Relaxed point defects in Ca4PtGe3 (Imm2)

Each is one defect in a periodic cell, named by the atoms that it adds and removes. Nearby atoms may have rearranged, and its site needn't be the most stable one. Unless it was free, the lattice is the bulk crystal's, which may come from another functional.

One Ca vacancy (Ca23Ge18Pt6), relaxed in r2SCAN:
47
Lattice="-4.4192 -8.4877 0 0 0 -10.5326 6.6288 -12.7316 26.3314" pbc="T T T"
Pt -2.148 -4.248 -8.547
Ca 0.019 -2.146 -7.599
Ca -2.186 -4.235 -5.436
Ca -2.231 -8.469 -5.212
Ge -0.027 -2.169 -4.468
Ge -0.036 -4.234 -3.036
Ca -2.228 -10.555 -2.335
Ca -2.31 -6.32 -2.303
Ca 0.012 -8.495 -0.094
Ca 0 -0.002 -0.101
Ca 0.037 -4.236 0.055
Ge -2.195 -10.556 0.799
Ge -2.158 -6.44 0.8
Ge 2.243 -6.433 0.804
Pt -2.176 -12.739 2.065
Ge -2.175 -8.488 2.233
Ca 0.018 -10.664 2.931
Ca 0.03 -6.318 2.931
Ca 2.198 -4.236 5.172
Ca 2.172 -8.496 5.322
Ge -0.051 -14.779 6.067
Ge -0.015 -10.663 6.066
Ge -0.033 -6.299 6.07
Pt -0.034 -8.48 7.332
Pt 4.357 -8.484 7.252
Ge -0.034 -12.732 7.5
Ca 2.19 -10.585 8.2
Ca 2.18 -6.413 8.197
Ca 4.396 -8.496 10.363
Ca 0.022 -12.751 10.587
Ge 2.206 -14.914 11.207
Ge 2.237 -10.563 11.331
Ge 2.21 -16.975 12.617
Pt 2.222 -12.76 12.591
Ge 2.246 -8.497 12.762
Ca 0.1 -14.899 13.496
Ca 4.324 -14.886 13.491
Ca 4.514 -10.577 13.491
Ca 2.209 -12.729 15.697
Ge 4.46 -14.785 16.603
Ge 4.378 -10.678 16.603
Ge 4.419 -12.732 18.036
Ca 2.213 -18.952 18.573
Ca 2.206 -14.999 18.573
Ca 4.419 -12.732 21.117
Ge 2.213 -19.037 21.74
Pt 2.197 -21.191 23.124

One Pt vacancy (Ca24Ge18Pt5), relaxed in r2SCAN:
47
Lattice="-4.4192 -8.4877 0 0 0 -10.5326 6.6288 -12.7316 26.3314" pbc="T T T"
Ca 0 0 -10.455
Pt -2.21 -4.244 -8.488
Ca -0.008 -2.183 -7.583
Ca -2.21 -4.244 -5.372
Ca -2.319 -8.49 -5.16
Ge 0.003 -2.154 -4.476
Ge 0.013 -4.224 -3.054
Ca -2.167 -6.315 -2.35
Ca -2.156 -10.663 -2.349
Ca -0.025 -8.487 -0.127
Ca 0.007 -4.237 0.052
Ge -2.217 -10.55 0.779
Ge -2.221 -6.431 0.761
Ge 2.203 -6.416 0.766
Pt -2.207 -12.734 2.052
Ge -2.199 -8.487 2.244
Ca -0.009 -10.637 2.92
Ca -0.02 -6.337 2.916
Ca 2.194 -4.239 5.152
Ca 2.193 -8.483 5.315
Ge 0.007 -14.803 6.033
Ge 0.004 -10.661 6.037
Ge -0.004 -6.326 6.05
Pt -0.066 -8.495 7.317
Pt 4.417 -8.485 7.318
Ge 0.017 -12.742 7.468
Ca 2.219 -10.582 8.186
Ca 2.215 -6.401 8.18
Ca 0.015 -16.981 10.419
Ca 0.017 -12.737 10.581
Ge 2.213 -14.893 11.316
Ge 2.206 -10.558 11.303
Pt 2.276 -12.725 12.583
Ge 2.196 -16.995 12.745
Ge 2.193 -8.477 12.735
Ca -0.005 -14.818 13.447
Ca 4.366 -10.556 13.449
Ca 2.235 -12.732 15.672
Ca 2.202 -16.983 15.851
Ge 4.431 -14.788 16.56
Ge 4.427 -10.669 16.578
Ge 4.408 -12.732 18.043
Ca 2.218 -19.036 18.748
Ca 2.229 -14.882 18.714
Ca 4.528 -12.729 21.171
Ge 2.206 -19.066 21.855
Ca 4.377 -14.905 23.981

One Ge vacancy (Ca24Ge17Pt6), relaxed in r2SCAN:
47
Lattice="-4.4192 -8.4877 0 0 0 -10.5326 6.6288 -12.7316 26.3314" pbc="T T T"
Ca -0.006 -2.176 -7.654
Ca -2.257 -8.587 -5.206
Ge 0.007 -2.228 -4.624
Ge -0.009 -4.227 -3.055
Pt 0.004 -0.138 -3.047
Ca -2.397 -6.409 -2.377
Ca -2.256 -10.575 -2.348
Ca 0.003 -8.472 -0.127
Ca -0.016 -4.261 0.034
Ge -2.179 -10.559 0.78
Ge -2.193 -6.414 0.756
Ge 2.2 -6.414 0.788
Pt -2.202 -12.731 2.039
Ge -2.202 -8.476 2.217
Ca 0.029 -10.637 2.91
Ca -0.029 -6.33 2.935
Ca 2.191 -4.26 5.137
Ca 2.212 -8.504 5.315
Ge -0.023 -14.797 6.033
Ge -0.002 -10.671 6.05
Ge -0.11 -6.326 6.074
Pt -0.028 -8.494 7.314
Pt 0.013 -16.972 7.358
Ge -0.014 -12.73 7.477
Ca 2.242 -10.571 8.197
Ca 2.201 -6.4 8.17
Ca 0.019 -16.899 10.438
Ca 0.013 -12.72 10.577
Ge 2.217 -14.863 11.336
Ge 2.321 -10.541 11.32
Pt 2.249 -12.697 12.578
Ge 2.213 -16.995 12.686
Ge 2.217 -8.48 12.759
Ca 4.604 -10.652 13.423
Ca 0.021 -14.837 13.457
Ca 2.227 -12.72 15.673
Ca 2.2 -16.934 15.818
Ge 4.41 -14.805 16.578
Ge 4.406 -10.648 16.552
Pt 4.379 -16.985 17.876
Ge 4.419 -12.718 18.018
Ca 2.203 -19.038 18.649
Ca 2.194 -14.869 18.717
Ca 4.398 -16.918 20.952
Ca 4.475 -12.817 21.127
Ca 4.44 -14.837 23.997
Ca 6.626 -12.731 26.283
